Relaxed surfaces of Cd4TeS3 (P-43m)

Miller indices refer to the conventional cell with roughly a = 6.0 Å. A slab's termination, or an adsorbate's site, needn't be the most stable one. Unless it was free, the lattice is the bulk crystal's, which may come from another functional.

A (110) slab (12 Cd, 9 S and 3 Te atoms), relaxed in r2SCAN+rVV10 with the first 8 atoms held:
24
Lattice="5.967 0 0 0 8.4386 0 0 0 25.0507" pbc="T T F"
Cd 1.578 4.219 11.409
S 2.984 2.11 11.532
S 2.984 6.329 11.532
Cd 1.578 0 11.654
S 0 0 13.641
Cd 4.389 1.987 13.641
Te 0 4.219 13.641
Cd 4.389 6.451 13.641
S 3.121 2.227 7.146
S 3.121 6.212 7.146
Cd 2.177 0 7.582
Cd 1.774 4.219 7.72
Te 0.032 0 9.333
Cd 4.349 2.229 9.353
S 5.941 4.219 9.425
Cd 4.349 6.209 9.353
S 2.927 2.06 15.725
S 2.927 6.378 15.725
Cd 1.384 0 15.843
Cd 1.574 4.219 15.973
Cd 4.803 2.164 17.353
Cd 4.803 6.275 17.353
S 0.048 4.219 17.971
Te 0.165 0 18.364

A (100) slab (12 Cd, 9 S and 3 Te atoms), relaxed in r2SCAN+rVV10 with the first 14 atoms held:
24
Lattice="5.967 0 0 0 5.967 0 0 0 32.281" pbc="T T F"
Te 0 0 11.579
S 2.984 2.984 11.579
Cd 1.578 1.578 13.157
Cd 4.389 4.389 13.157
S 2.984 0 14.562
S 0 2.984 14.562
Cd 4.389 1.578 15.967
Cd 1.578 4.389 15.967
Te 0 0 17.546
S 2.984 2.984 17.546
Cd 1.578 1.578 19.124
Cd 4.389 4.389 19.124
S 2.984 0 20.529
S 0 2.984 20.529
Cd 4.564 4.564 8.285
S 2.812 0.133 8.476
S 0.133 2.812 8.476
Cd 4.355 1.581 9.946
Cd 1.581 4.355 9.946
Cd 4.5 1.474 21.976
Cd 1.474 4.5 21.976
S 3.196 3.196 23.36
Cd 1.573 1.573 23.834
Te 5.691 5.691 23.884

A (100) slab (12 Cd, 9 S and 3 Te atoms), relaxed in r2SCAN+rVV10:
24
Lattice="5.967 0 0 0 5.967 0 0 0 32.281" pbc="T T F"
S 2.984 0 6.756
Cd 3.851 1.325 8.531
Cd 2.116 4.642 8.531
Te 0 0 9.868
S 2.984 2.984 10.198
Cd 1.446 1.52 11.669
Cd 4.521 4.447 11.669
S 2.984 0 13.055
S 0 2.984 13.145
Cd 4.352 1.561 14.53
Cd 1.615 4.406 14.53
Te 0 0 16.141
S 2.984 2.984 16.141
Cd 1.561 1.615 17.751
Cd 4.406 4.352 17.751
S 2.984 0 19.136
S 0 2.984 19.226
Cd 4.447 1.446 20.612
Cd 1.52 4.521 20.612
S 2.984 2.984 22.083
Te 0 0 22.413
Cd 1.325 2.116 23.75
Cd 4.642 3.851 23.75
S 0 2.984 25.525

A (110) slab (20 Cd, 15 S and 5 Te atoms), relaxed in r2SCAN+rVV10 with the first 16 atoms held:
40
Lattice="5.967 0 0 0 8.4386 0 0 0 33.4893" pbc="T T F"
S 0 0 13.641
Cd 4.389 1.987 13.641
Te 0 4.219 13.641
Cd 4.389 6.451 13.641
Cd 1.578 0 15.629
S 2.984 2.11 15.751
S 2.984 6.329 15.751
Cd 1.578 4.219 15.873
Te 0 0 17.861
Cd 4.389 2.232 17.861
S 0 4.219 17.861
Cd 4.389 6.207 17.861
Cd 1.578 4.219 19.848
S 2.984 2.11 19.97
S 2.984 6.329 19.97
Cd 1.578 0 20.093
S 3.151 2.246 7.119
S 3.151 6.192 7.119
Cd 2.253 0 7.533
Cd 1.783 4.219 7.718
Te 0.048 0 9.22
Cd 4.382 2.242 9.325
Cd 4.382 6.196 9.325
S 0.015 4.219 9.451
Cd 1.647 4.219 11.436
S 3.012 2.072 11.491
S 3.012 6.366 11.491
Cd 1.497 0 11.58
Cd 4.428 1.98 22.048
Cd 4.428 6.459 22.048
S 0.073 0 22.184
Te 0.077 4.219 22.169
S 3.013 2.061 24.181
S 3.013 6.378 24.181
Cd 1.488 0 24.37
Cd 1.678 4.219 24.487
Cd 4.892 2.157 25.807
Cd 4.892 6.282 25.807
S 0.116 4.219 26.453
Te 0.235 0 26.864
